Relaxed point defects in Li2BeO2 (I-42d)

Each is one defect in a periodic cell, named by the atoms that it adds and removes. Nearby atoms may have rearranged, and its site needn't be the most stable one. Unless it was free, the lattice is the bulk crystal's, which may come from another functional.

One O vacancy (Be26Li52O51), relaxed in r2SCAN:
129
Lattice="-9.0303 4.5151 0 -6.7727 -6.7727 -3.7916 -13.5454 -22.5757 0" pbc="T T T"
Be -20.317 -24.827 -3.789
Be -24.834 -20.318 -3.789
Be -15.806 -15.803 -3.791
Be -15.81 -11.283 -3.78
Be -11.281 -11.286 -3.768
Be -15.795 -6.777 -3.789
Li -27.076 -24.851 -3.411
Li -22.578 -24.835 -3.361
Li -18.064 -24.845 -3.369
Li -22.573 -20.319 -3.363
Li -18.058 -20.327 -3.373
Li -22.571 -15.795 -3.364
Li -18.064 -15.806 -3.355
Li -13.551 -15.807 -3.366
Li -18.068 -11.289 -3.368
Li -18.049 -6.761 -3.354
Li -13.537 -6.763 -3.362
Li -9.023 -6.759 -3.369
Li -13.544 -11.296 -3.337
O -19.543 -19.192 -2.859
O -21.084 -16.938 -2.859
O -19.553 -10.155 -2.851
O -7.538 -7.906 -2.866
O -12.053 -3.391 -2.852
O -21.084 -25.955 -2.82
O -24.068 -23.706 -2.843
O -19.546 -23.702 -2.844
O -25.599 -21.442 -2.832
O -21.082 -21.447 -2.845
O -16.57 -21.449 -2.848
O -24.063 -19.187 -2.849
O -15.032 -19.188 -2.847
O -16.57 -16.935 -2.846
O -19.554 -14.678 -2.837
O -15.039 -14.677 -2.84
O -21.088 -12.417 -2.845
O -16.576 -12.415 -2.838
O -12.055 -12.409 -2.829
O -15.035 -10.159 -2.839
O -10.513 -10.153 -2.832
O -16.566 -7.901 -2.843
O -12.051 -7.897 -2.844
O -15.029 -5.645 -2.841
O -10.512 -5.644 -2.843
Li -22.572 -18.05 -2.351
Li -22.571 -22.579 -2.325
Li -18.057 -22.581 -2.326
Li -18.05 -18.073 -2.33
Li -13.548 -18.057 -2.319
Li -13.544 -13.554 -2.329
Li -18.065 -13.548 -2.318
Li -18.06 -9.027 -2.33
Li -13.543 -9.026 -2.326
Li -9.034 -9.021 -2.319
Li -13.549 -4.501 -2.317
Li -9.027 -4.523 -2.317
Li -4.501 -4.495 -2.275
Be -20.313 -22.57 -1.898
Be -15.804 -22.579 -1.906
Be -20.311 -18.061 -1.919
Be -15.8 -18.062 -1.895
Be -20.323 -13.548 -1.896
Be -15.805 -13.547 -1.892
Be -11.286 -13.544 -1.899
Be -15.8 -9.029 -1.894
Be -11.287 -9.026 -1.889
Be -15.802 -4.52 -1.897
Be -11.288 -4.515 -1.898
Be -11.281 0.002 -1.887
Be -6.795 -4.469 -1.844
Li -24.82 -20.315 -1.466
Li -20.301 -20.318 -1.483
Li -15.798 -20.32 -1.481
Li -15.811 -15.806 -1.467
Li -11.289 -15.804 -1.473
Li -15.803 -11.287 -1.464
Li -11.281 -11.285 -1.454
Li -15.799 -6.773 -1.467
Li -11.286 -6.77 -1.469
Li -6.785 -6.774 -1.496
Li -11.301 -2.256 -1.468
Li -6.756 -2.232 -1.458
Li -20.343 -15.815 -1.449
O -19.181 -21.805 -0.951
O -14.666 -21.807 -0.962
O -21.448 -18.842 -0.971
O -12.431 -18.819 -0.954
O -19.175 -17.307 -0.972
O -12.416 -14.319 -0.953
O -14.674 -12.778 -0.952
O -7.907 -9.796 -0.955
O -12.419 -5.281 -0.952
O -16.924 -23.342 -0.947
O -16.922 -18.836 -0.947
O -14.679 -17.292 -0.941
O -16.934 -14.316 -0.944
O -19.193 -12.78 -0.945
O -10.155 -12.779 -0.949
O -16.929 -9.798 -0.947
O -12.414 -9.795 -0.949
O -14.671 -8.259 -0.948
O -10.16 -8.255 -0.942
O -5.659 -8.27 -0.94
O -7.898 -5.282 -0.934
O -10.159 -3.747 -0.946
O -5.648 -3.733 -0.924
O -12.403 -0.754 -0.923
O -7.894 -0.766 -0.945
O -10.147 0.768 -0.949
Li -18.051 -20.321 -0.427
Li -13.555 -20.316 -0.399
Li -18.075 -15.804 -0.422
Li -13.545 -15.803 -0.43
Li -18.062 -11.288 -0.434
Li -13.541 -11.288 -0.442
Li -9.027 -11.288 -0.428
Li -13.544 -6.772 -0.424
Li -9.033 -6.77 -0.415
Li -4.54 -6.759 -0.447
Li -9.028 -2.258 -0.43
Li -4.499 -2.254 -0.416
Li -9.01 2.234 -0.435
Be -22.595 -18.105 -0.051
Be -18.054 -18.064 -0.006
Be -13.543 -13.547 -0.008
Be -9.027 -13.545 -0.004
Be -13.544 -9.03 0
Be -13.552 -4.512 -0.001
Be -4.509 0.001 -0.001
